Relaxed structures from a DFT study of these cases:
- solid Sn(C8H15N2)2 (C8H15N2 has SMILES CC(C)(C)N=C1CCC[N-]1); molecular crystal, 4 formula units per primitive cell
- gaseous Sn(C8H15N2)2 (C8H15N2 has SMILES CC(C)(C)N=C1CCC[N-]1); 4 formula units per primitive cell

They can include metastable forms, forms that only their symmetry keeps from distorting, and reference structures, such as a clean host or a free molecule. Many lattices were held, and may come from another functional.

The crystal (Sn(C8H15N2)2), relaxed in rev-vdW-DF2 with the lattice free:
{"group": "P2_1/c", "cell": {"a": 11.27, "b": 18.808, "c": 8.684, "beta": 104.66}, "sites": [["C", "4e", 0.0364, 0.5902, 0.23], ["C", "4e", 0.0709, 0.0369, 0.3075], ["C", "4e", 0.0718, 0.1113, 0.531], ["C", "4e", 0.1574, 0.0655, 0.4622], ["C", "4e", 0.1686, 0.0967, 0.9302], ["C", "4e", 0.182, 0.2265, 0.8721], ["C", "4e", 0.1857, 0.151, 0.8049], ["C", "4e", 0.217, 0.6054, 0.6592], ["C", "4e", 0.3108, 0.6226, 0.9264], ["C", "4e", 0.3114, 0.1394, 0.7696], ["C", "4e", 0.3318, 0.5572, 0.6999], ["C", "4e", 0.3807, 0.6988, 0.328], ["C", "4e", 0.4081, 0.5874, 0.8589], ["C", "4e", 0.4122, 0.6458, 0.2102], ["C", "4e", 0.4168, 0.5703, 0.2799], ["C", "4e", 0.4614, 0.1657, 0.3153], ["H", "4e", 0.0214, 0.633, 0.3114], ["H", "4e", 0.0385, 0.5165, 0.829], ["H", "4e", 0.0789, 0.1047, 0.9566], ["H", "4e", 0.0934, 0.2359, 0.9009], ["H", "4e", 0.1159, 0.0326, 0.2093], ["H", "4e", 0.1249, 0.5648, 0.2876], ["H", "4e", 0.1341, 0.5768, 0.5932], ["H", "4e", 0.1719, 0.0419, 0.8861], ["H", "4e", 0.1929, 0.2333, 0.2841], ["H", "4e", 0.2006, 0.0224, 0.5432], ["H", "4e", 0.23, 0.651, 0.5842], ["H", "4e", 0.2315, 0.099, 0.4387], ["H", "4e", 0.2411, 0.1024, 0.0419], ["H", "4e", 0.2558, 0.234, 0.9818], ["H", "4e", 0.289, 0.6875, 0.3452], ["H", "4e", 0.3049, 0.502, 0.7172], ["H", "4e", 0.3235, 0.1757, 0.6749], ["H", "4e", 0.3236, 0.0844, 0.7338], ["H", "4e", 0.3282, 0.5571, 0.305], ["H", "4e", 0.3799, 0.7464, 0.7821], ["H", "4e", 0.3815, 0.5569, 0.606], ["H", "4e", 0.385, 0.1506, 0.8777], ["H", "4e", 0.3936, 0.1711, 0.1994], ["H", "4e", 0.4264, 0.1252, 0.3842], ["H", "4e", 0.4351, 0.5306, 0.1955], ["H", "4e", 0.4477, 0.6961, 0.4449], ["H", "4e", 0.4617, 0.547, 0.9386], ["H", "4e", 0.4666, 0.2169, 0.3782], ["H", "4e", 0.4734, 0.6284, 0.8407], ["H", "4e", 0.4898, 0.5655, 0.3916], ["N", "4e", 0.0377, 0.6188, 0.0749], ["N", "4e", 0.0819, 0.1461, 0.6654], ["N", "4e", 0.2045, 0.6289, 0.8142], ["N", "4e", 0.3126, 0.6508, 0.0655], ["Sn", "4e", 0.1129, 0.7024, 0.9495]]}

A free molecule (16 C, 30 H, 4 N and 1 Sn atoms), relaxed in rev-vdW-DF2:
51
pbc="F F F"
H 2.239 -1.36 2.417
H 0.975 -1.618 3.646
H 2.294 -2.802 3.473
H 1.201 -4.168 0.145
H 2.387 -2.857 0.381
H 2.428 -4.298 1.438
H -0.716 -3.537 3.336
H -0.691 -4.492 1.828
H 0.579 -4.722 3.063
H -1.769 3.004 -0.741
H -0.335 3.859 -1.36
H -1.918 4.116 -2.134
H -2.868 1.172 -2.099
H -3.004 2.281 -3.494
H -2.191 0.7 -3.68
H -0.965 3.369 -4.442
H 0.624 3.216 -3.664
H -0.07 1.827 -4.544
H -2.474 -2.042 2.822
H -1.183 -1.161 3.665
H 2.508 2.163 -2.699
H 1.785 3.271 -1.515
H -2.779 1.284 0.668
H -3.636 -0.278 0.655
H 3.094 -0.179 0.458
H 3.462 -0.334 -1.279
H -3.581 0.133 3.062
H -2.024 0.991 2.933
H 4.182 1.972 -0.917
H 2.94 2.218 0.338
C -1.007 -1.248 1.468
C 0.996 1.211 -1.506
N -1.513 -0.412 0.545
N 1.435 0.139 -0.823
N 0.003 -1.986 1.063
N -0.246 1.135 -1.93
C 1.625 -2.125 2.917
C 1.765 -3.602 0.902
C -0.061 -3.974 2.569
C -1.272 3.363 -1.655
C -2.351 1.548 -2.996
C -0.308 2.679 -3.888
C -1.806 -1.164 2.761
C 2.112 2.234 -1.67
C -2.723 0.24 1.018
C 2.858 0.231 -0.537
C -2.606 0.136 2.554
C 3.143 1.746 -0.636
C 0.801 -2.903 1.874
C -1.007 2.182 -2.609
Sn -0.331 -1.159 -1.181
